Relaxed surfaces of InAlSb2 (I-42d)

Miller indices refer to the conventional cell with roughly a = 6.3 Å, c = 12.6 Å. A slab's termination, or an adsorbate's site, needn't be the most stable one. Unless it was free, the lattice is the bulk crystal's, which may come from another functional.

A (110) slab (6 Al, 6 In and 12 Sb atoms), relaxed in r2SCAN+rVV10:
24
Lattice="7.7437 0 0 -2.56 7.3083 0 0 0 25.7285" pbc="T T F"
Sb 2.598 6.522 6.871
Sb -0.155 2.724 7.058
Al 7.416 0.195 7.822
In 2.304 3.886 7.792
Al -1.17 3.57 9.387
Sb -1.225 6.251 9.441
In 1.43 7.235 9.367
Sb 4.047 2.736 9.663
Sb 0.143 2.769 11.597
Al 2.682 3.586 11.809
Sb 2.624 6.26 11.765
In -2.471 7.256 11.794
In -1.192 3.602 13.934
Al 1.402 7.24 13.919
Sb 3.904 2.606 13.964
Sb -1.137 6.423 14.131
Sb 2.767 6.39 16.066
Sb 0.055 2.597 16.287
Al -2.45 7.224 16.341
In 2.71 3.581 16.361
In 3.584 0.232 17.936
Al 6.136 3.849 17.907
Sb -1.435 6.379 18.67
Sb 3.878 2.867 18.858

A (102) slab (10 Al, 10 In and 20 Sb atoms), relaxed in r2SCAN+rVV10:
40
Lattice="6.3357 0 0 0 17.8924 0 0 0 23.4744" pbc="T T F"
Sb 4.687 2.382 6.89
Sb 4.789 6.712 6.982
Sb 4.53 15.649 6.999
Sb 4.621 11.034 7.097
In 5.976 0.043 7.743
Al 5.976 4.503 7.791
Al 5.983 8.899 7.847
In 5.983 13.383 7.8
In 3.359 2.245 9.412
In 3.34 6.701 9.435
Al 3.322 11.159 9.428
Al 3.344 15.647 9.397
Sb 1.609 4.468 9.538
Sb 1.722 9.018 9.451
Sb 1.877 13.408 9.489
Sb 1.76 17.803 9.571
Sb 4.852 15.753 11.628
Sb 5.004 2.223 11.737
Sb 4.706 11.169 11.737
In 0.109 13.413 11.703
Al 0.147 17.885 11.704
Al 0.147 4.453 11.771
Sb 4.852 6.585 11.847
In 0.109 8.925 11.771
Sb 1.76 4.535 13.903
Sb 1.609 17.87 13.936
Sb 1.877 8.929 13.986
Al 3.322 11.178 14.047
Sb 1.722 13.32 14.024
In 3.34 15.636 14.04
In 3.359 2.201 14.062
Al 3.344 6.691 14.077
Al 5.983 13.439 15.628
In 5.976 4.402 15.731
In 5.983 8.955 15.674
Al 5.976 17.835 15.683
Sb 4.621 11.304 16.377
Sb 4.53 6.689 16.475
Sb 4.789 15.626 16.492
Sb 4.687 2.063 16.584

A (101) slab (12 Al, 12 In and 24 Sb atoms), relaxed in r2SCAN+rVV10:
48
Lattice="6.3357 0 0 0 14.1321 0 0 0 31.3299" pbc="T T F"
Sb 5.398 12.796 7.44
Sb 4.724 7.702 8.342
In 1.822 3.434 8.465
In 6.046 10.228 8.483
Sb 1.24 0.351 8.556
Al 3.348 12.879 9.278
Al 6.111 5.734 9.544
Sb 4.742 3.424 9.787
Sb 2.025 10.624 10.006
Al 3.368 8.38 10.572
Al 6.302 1.365 10.719
Sb 1.704 6.373 11.257
Sb 4.724 13.511 11.463
In 3.284 4.171 12.112
In 0.129 11.34 12.072
Sb 4.736 9.167 12.749
Sb 1.487 2.107 12.815
In 0.102 7.053 13.496
In 3.167 0.003 13.684
Sb 4.837 4.882 14.355
Sb 1.606 11.918 14.407
Al 3.247 9.872 14.876
Al 0.073 2.821 14.96
Sb 1.817 7.734 15.609
Sb 4.984 0.699 15.721
Al 3.241 5.613 16.37
Al 0.079 12.694 16.454
Sb 4.774 10.648 16.923
Sb 1.669 3.551 16.975
In 6.335 8.431 17.646
In 3.27 1.381 17.834
Sb 4.655 6.327 18.514
Sb 1.568 13.399 18.581
In 0.116 4.262 19.218
In 3.297 11.226 19.258
Sb 1.557 9.055 19.867
Sb 4.872 2.061 20.072
Al 3.134 7.069 20.61
Al 0.201 0.054 20.758
Sb 5.192 11.942 21.324
Sb 1.574 5.009 21.543
Al 2.943 2.7 21.786
Al 0.18 9.687 22.052
Sb 4.408 8.083 22.774
In 2.878 12.338 22.847
In 4.99 4.999 22.865
Sb 1.556 0.732 22.988
Sb 2.23 9.769 23.89

A (116) slab (12 Al, 12 In and 24 Sb atoms), relaxed in r2SCAN+rVV10 with the first 16 atoms held:
48
Lattice="8.96 0 0 0 14.8502 0 0 0 24.3838" pbc="T T F"
Al 2.24 2.002 10.981
In 6.72 2.002 10.981
Al 0 9.427 10.981
In 4.48 9.427 10.981
Sb 6.626 4.787 11.417
Sb 4.574 12.212 11.417
Sb 2.334 4.616 11.497
Sb 8.866 12.041 11.497
In 0 5.373 12.886
Al 4.48 5.373 12.886
In 2.24 12.798 12.886
Al 6.72 12.798 12.886
Sb 2.146 0.732 13.323
Sb 0.094 8.157 13.323
Sb 6.814 0.561 13.403
Sb 4.386 7.986 13.403
Sb 4.578 5.74 7.332
Sb 6.622 13.165 7.332
Sb 8.9 5.574 7.435
Sb 2.3 12.999 7.435
In 5.444 3.158 7.824
In 5.756 10.583 7.824
Al 8.146 3.175 7.981
Al 3.054 10.6 7.981
In 2.296 5.896 8.944
In 8.904 13.321 8.944
Al 6.712 6.051 8.954
Al 4.488 13.476 8.954
Sb 4.369 1.231 9.605
Sb 0.114 1.299 9.564
Sb 2.126 8.724 9.564
Sb 6.831 8.656 9.605
Al 0.061 1.092 14.871
In 4.449 1.202 14.875
Al 2.179 8.517 14.871
In 6.751 8.627 14.875
Sb 8.942 3.745 15.276
Sb 4.655 4.112 15.297
Sb 2.258 11.17 15.276
Sb 6.545 11.537 15.297
In 2.204 5.148 16.223
Al 6.954 5.177 16.162
In 0.036 12.573 16.223
Al 4.246 12.602 16.162
Sb 0.77 0.147 17.333
Sb 1.47 7.572 17.333
Sb 3.673 0.006 17.374
Sb 7.527 7.431 17.374
